Relaxed structures from a DFT study of one Co atom on free-standing monolayer h-BN with a six-atom hole (one ring) whose 6 rim atoms each carry one H

They can include metastable forms and reference structures, such as a clean host or a free molecule. Learned potentials proposed many of the starting structures, and made any amorphous part.

A slab (B33CoH6N33, net moment 3 μB), relaxed in r2SCAN+rVV10:
73
Lattice="14.9964 0 0 -7.4982 12.9873 0 0 0 14" pbc="T T F"
H 0.061 2.201 5.739
N 0.011 2.938 6.454
N 12.497 2.877 6.741
B -1.256 3.617 6.66
B 1.277 3.639 6.668
N 2.492 2.899 6.764
N 9.992 2.876 6.836
B 3.741 3.604 6.805
B 8.734 3.595 6.848
B 11.234 3.603 6.796
N -1.255 5.044 6.804
N 11.241 5.04 6.824
N 1.247 5.066 6.799
N 3.743 5.051 6.823
B -0.004 5.777 6.824
H -5.815 12.04 6.782
N 3.7 0.719 6.915
N 6.224 0.715 6.878
N 8.738 0.716 6.893
N 11.255 0.721 6.925
B 4.955 1.431 6.872
B 7.476 1.432 6.873
B 9.985 1.435 6.878
B 12.469 1.462 6.891
N 4.985 2.878 6.851
N 7.487 2.875 6.857
B 6.233 3.593 6.856
N 6.239 5.038 6.861
N 8.74 5.037 6.854
B -2.508 5.767 6.852
B 2.5 5.777 6.852
B 4.991 5.763 6.866
B 7.487 5.756 6.875
B 9.987 5.761 6.858
N -2.506 7.204 6.902
N -0.009 7.213 6.89
N 2.492 7.214 6.912
N 4.991 7.204 6.915
N 7.49 7.198 6.91
N 9.99 7.199 6.894
B -3.757 7.927 6.914
B -1.259 7.934 6.912
B 1.242 7.935 6.92
B 3.742 7.928 6.937
B 6.24 7.917 6.94
B 8.739 7.917 6.917
N -3.756 9.364 6.934
N -1.259 9.373 6.935
N 1.24 9.375 6.949
N 8.734 9.359 6.946
B -5.006 10.092 6.917
B -2.511 10.097 6.933
B -0.011 10.097 6.942
N -4.959 11.504 6.863
N -2.505 11.538 6.929
N -0.01 11.539 6.934
B -3.761 12.264 6.908
B -1.264 12.26 6.916
B 1.237 12.258 6.931
H 13.544 0.872 7.014
B 2.413 1.442 7.015
N 3.737 9.366 6.977
N 6.244 9.36 6.995
B 2.49 10.094 6.967
B 4.986 10.082 7.001
B 7.492 10.053 7.018
N 2.487 11.54 6.964
N 4.942 11.502 7.013
H 5.821 11.99 7.014
B 3.741 12.25 6.975
H 7.498 11.249 7.106
Co 0.513 1.097 7.369
H 1.762 1.033 8.261

A slab (B33CoH6N33, net moment 3 μB), relaxed in r2SCAN+rVV10:
73
Lattice="14.9964 0 0 -7.4982 12.9873 0 0 0 14" pbc="T T F"
H 0.014 2.013 5.935
N -0.009 2.961 6.28
H 1.492 0.871 6.351
N 2.502 2.897 6.45
B -1.272 3.645 6.41
B 1.256 3.632 6.427
B 2.525 1.466 6.457
N 12.485 2.902 6.513
N -1.262 5.074 6.53
N 3.743 0.736 6.579
H 13.538 0.848 6.55
B 4.999 1.452 6.62
N 4.995 2.894 6.616
B 3.752 3.62 6.571
B 11.23 3.624 6.614
N 1.245 5.062 6.566
N 3.744 5.058 6.642
N 11.237 5.062 6.626
B -2.512 5.788 6.614
B -0.008 5.787 6.58
B 2.495 5.781 6.646
N 6.243 0.729 6.667
N 8.74 0.727 6.722
B 7.493 1.448 6.692
B 9.991 1.445 6.723
B 12.47 1.461 6.74
N 7.493 2.892 6.691
N 9.992 2.892 6.683
B 6.245 3.614 6.674
B 8.742 3.612 6.695
N 6.242 5.055 6.71
N 8.74 5.055 6.707
B 4.993 5.777 6.714
B 7.491 5.774 6.739
B 9.987 5.78 6.692
N -2.509 7.224 6.672
N -0.009 7.223 6.657
N 2.49 7.218 6.716
N 9.989 7.219 6.732
B -3.758 7.943 6.717
B -1.259 7.945 6.678
B 1.241 7.943 6.708
N -3.755 9.381 6.734
N -1.258 9.385 6.702
N 1.238 9.382 6.744
B -2.508 10.107 6.706
B -0.009 10.106 6.719
N -4.955 11.522 6.735
N -0.01 11.549 6.713
N -2.502 11.551 6.678
B -3.752 12.27 6.661
B -1.255 12.271 6.682
B 1.239 12.269 6.742
N 11.237 0.724 6.773
N 4.99 7.215 6.784
N 7.49 7.215 6.793
B 3.739 7.938 6.78
B 6.239 7.932 6.832
B 8.739 7.935 6.79
N 3.734 9.375 6.833
N 8.735 9.379 6.833
B -5.003 10.104 6.774
B 2.487 10.103 6.797
N 2.48 11.545 6.797
H -5.826 12.024 6.759
N 6.242 9.374 6.91
B 4.98 10.098 6.919
B 7.488 10.069 6.912
B 3.73 12.265 6.859
H 7.489 11.263 6.975
N 4.928 11.514 6.983
H 5.796 12.014 7.075
Co -0.999 1.801 8.065

A slab (B33CoH6N33, net moment 3 μB), relaxed in r2SCAN+rVV10:
73
Lattice="14.9964 0 0 -7.4982 12.9873 0 0 0 14" pbc="T T F"
H 5.753 12.016 5.935
N 4.944 11.522 6.279
H 13.502 0.879 6.355
B 4.984 10.087 6.411
B 3.73 12.282 6.428
N 11.242 0.742 6.451
B 12.47 1.477 6.459
N 3.741 9.381 6.532
N 6.246 9.384 6.516
N 8.75 0.737 6.643
B 9.991 1.462 6.572
N 9.998 2.902 6.618
N 12.493 2.897 6.582
B 11.245 3.627 6.622
N 5 7.224 6.628
B 3.748 7.941 6.616
B 6.249 7.937 6.616
B 2.496 10.111 6.582
H 7.499 11.324 6.552
N 2.497 11.558 6.568
B 1.25 12.281 6.648
B 7.503 1.459 6.716
N 7.504 2.902 6.712
N 0.003 2.958 6.738
B -1.246 3.626 6.664
B 6.256 3.624 6.741
B 8.75 3.625 6.675
N -1.249 5.069 6.681
N 1.257 5.068 6.736
N 3.756 5.064 6.734
N 6.254 5.065 6.709
N 8.751 5.066 6.692
N 11.249 5.066 6.669
B -2.496 5.788 6.684
B 0.004 5.785 6.708
B 2.504 5.785 6.719
B 5.003 5.782 6.694
B 7.503 5.788 6.698
B 10.001 5.789 6.694
N -2.493 7.228 6.716
N 0.005 7.229 6.704
N 2.502 7.226 6.674
N 7.501 7.231 6.685
N 10.003 7.229 6.724
B -3.741 7.949 6.744
B -1.244 7.95 6.722
B 1.252 7.948 6.68
B 8.755 7.954 6.725
N -1.241 9.392 6.747
N 1.253 9.392 6.659
B 0.005 10.114 6.71
B 7.502 10.092 6.742
N 0.008 11.558 6.718
N 6.259 0.737 6.785
B 5.013 1.46 6.834
H 0.004 1.953 6.762
N 2.513 2.899 6.836
N 5.008 2.902 6.795
B 1.255 3.626 6.776
B 3.76 3.624 6.792
N -3.735 9.386 6.799
N 8.757 9.394 6.776
B -2.49 10.113 6.799
N -2.482 11.557 6.835
B -1.24 12.279 6.782
N 3.763 0.742 6.912
B 2.538 1.474 6.915
B -4.983 10.109 6.861
B -3.732 12.275 6.921
H 1.504 0.877 6.98
N -4.932 11.522 6.984
H -5.799 12.024 7.075
Co 6.444 11.25 8.065

A slab (B33CoH6N33, net moment 1 μB), relaxed in r2SCAN+rVV10:
73
Lattice="14.9964 0 0 -7.4982 12.9873 0 0 0 14" pbc="T T F"
H 5.748 12.015 5.935
N 4.943 11.522 6.29
H 13.502 0.878 6.379
B 4.983 10.086 6.424
B 3.73 12.282 6.444
N 11.242 0.742 6.469
B 12.47 1.476 6.479
N 6.246 9.384 6.525
H 7.501 11.323 6.545
B 9.991 1.462 6.591
N 9.998 2.902 6.636
N 12.493 2.897 6.6
B 11.245 3.626 6.64
N 5 7.224 6.645
B 3.748 7.941 6.635
B 6.249 7.937 6.629
N 3.741 9.381 6.551
B 2.496 10.111 6.602
N 2.497 11.558 6.588
N 8.75 0.737 6.662
B 7.503 1.459 6.734
N 7.504 2.902 6.73
B -1.246 3.626 6.681
B 8.75 3.625 6.693
N -1.249 5.069 6.699
N 6.254 5.065 6.726
N 8.751 5.066 6.709
N 11.249 5.066 6.686
B -2.496 5.788 6.701
B 0.004 5.785 6.727
B 2.504 5.785 6.738
B 5.003 5.782 6.712
B 7.503 5.788 6.713
B 10.001 5.789 6.709
N -2.493 7.228 6.731
N 0.005 7.228 6.723
N 2.502 7.226 6.694
N 7.501 7.231 6.698
N 10.003 7.229 6.737
B -1.244 7.949 6.739
B 1.252 7.948 6.7
B 8.755 7.953 6.736
N 1.253 9.392 6.679
B 0.005 10.114 6.729
B 7.502 10.093 6.745
N 0.008 11.558 6.737
B 1.25 12.281 6.667
N 6.259 0.737 6.802
B 5.013 1.46 6.85
H 0.004 1.953 6.777
N 5.008 2.902 6.812
N 0.003 2.958 6.754
B 1.255 3.626 6.793
B 3.76 3.624 6.809
B 6.256 3.624 6.758
N 1.257 5.068 6.755
N 3.756 5.064 6.753
B -3.741 7.949 6.757
N -3.735 9.386 6.81
N -1.241 9.392 6.763
N 8.757 9.394 6.782
B -2.49 10.113 6.813
N -2.482 11.557 6.849
B -1.24 12.279 6.799
N 3.763 0.742 6.925
B 2.538 1.473 6.927
N 2.513 2.899 6.851
B -4.983 10.108 6.869
B -3.732 12.274 6.932
H 1.503 0.877 6.988
N -4.932 11.522 6.992
H -5.799 12.023 7.085
Co 6.455 11.265 8.065

A slab (B33CoH6N33, net moment 3 μB), relaxed in r2SCAN+rVV10:
73
Lattice="14.9964 0 0 -7.4982 12.9873 0 0 0 14" pbc="T T F"
H 5.565 11.946 5.742
N 4.95 11.532 6.454
N 6.258 9.388 6.74
B 4.996 10.094 6.658
B 3.71 12.277 6.667
N 8.753 0.719 6.821
N 11.242 0.711 6.763
B 10.007 1.441 6.803
H -0.019 1.934 6.779
N 10.014 2.881 6.849
B 7.518 5.77 6.846
N 5.014 7.218 6.821
N 7.512 7.219 6.835
B 3.76 7.935 6.849
B 6.261 7.93 6.795
N 3.759 9.381 6.802
B 2.499 10.099 6.822
N 2.489 11.538 6.797
N 6.264 0.723 6.915
B 5.022 1.449 6.94
B 7.512 1.444 6.865
N 12.526 2.848 6.913
N 0.017 2.944 6.861
N 2.526 2.887 6.946
N 5.02 2.891 6.91
N 7.515 2.888 6.859
B -1.24 3.601 6.906
B 1.264 3.609 6.915
B 3.773 3.613 6.915
B 6.27 3.61 6.874
B 8.77 3.604 6.854
B 11.282 3.579 6.87
N 8.765 5.05 6.856
N 11.267 5.036 6.876
N -1.239 5.052 6.927
N 1.269 5.056 6.932
N 3.769 5.055 6.892
N 6.267 5.054 6.852
B -2.485 5.766 6.914
B 0.011 5.768 6.931
B 2.514 5.773 6.912
B 5.016 5.772 6.856
B 10.02 5.762 6.871
N -2.488 7.212 6.933
N 0.012 7.214 6.932
N 2.515 7.218 6.9
N 10.01 7.213 6.892
B -3.734 7.933 6.931
B -1.239 7.933 6.94
B 1.259 7.933 6.91
B 8.763 7.933 6.878
N -1.239 9.377 6.949
N 1.258 9.376 6.888
N 8.747 9.39 6.927
B 0.007 10.099 6.919
B 7.498 10.071 6.89
N 0.006 11.541 6.911
B -1.237 12.267 6.938
B 1.247 12.267 6.851
N 3.77 0.731 6.999
B 12.543 1.373 7.014
B 2.547 1.465 7.02
N -3.737 9.374 6.966
B -4.979 10.105 6.978
B -2.486 10.1 6.969
H 7.472 11.297 7.014
N -4.931 11.52 7.02
N -2.48 11.544 6.979
H -5.794 12.037 7.022
B -3.725 12.268 7.006
H 1.508 0.872 7.11
Co 6.297 12.887 7.368
H 13.221 1.012 8.258
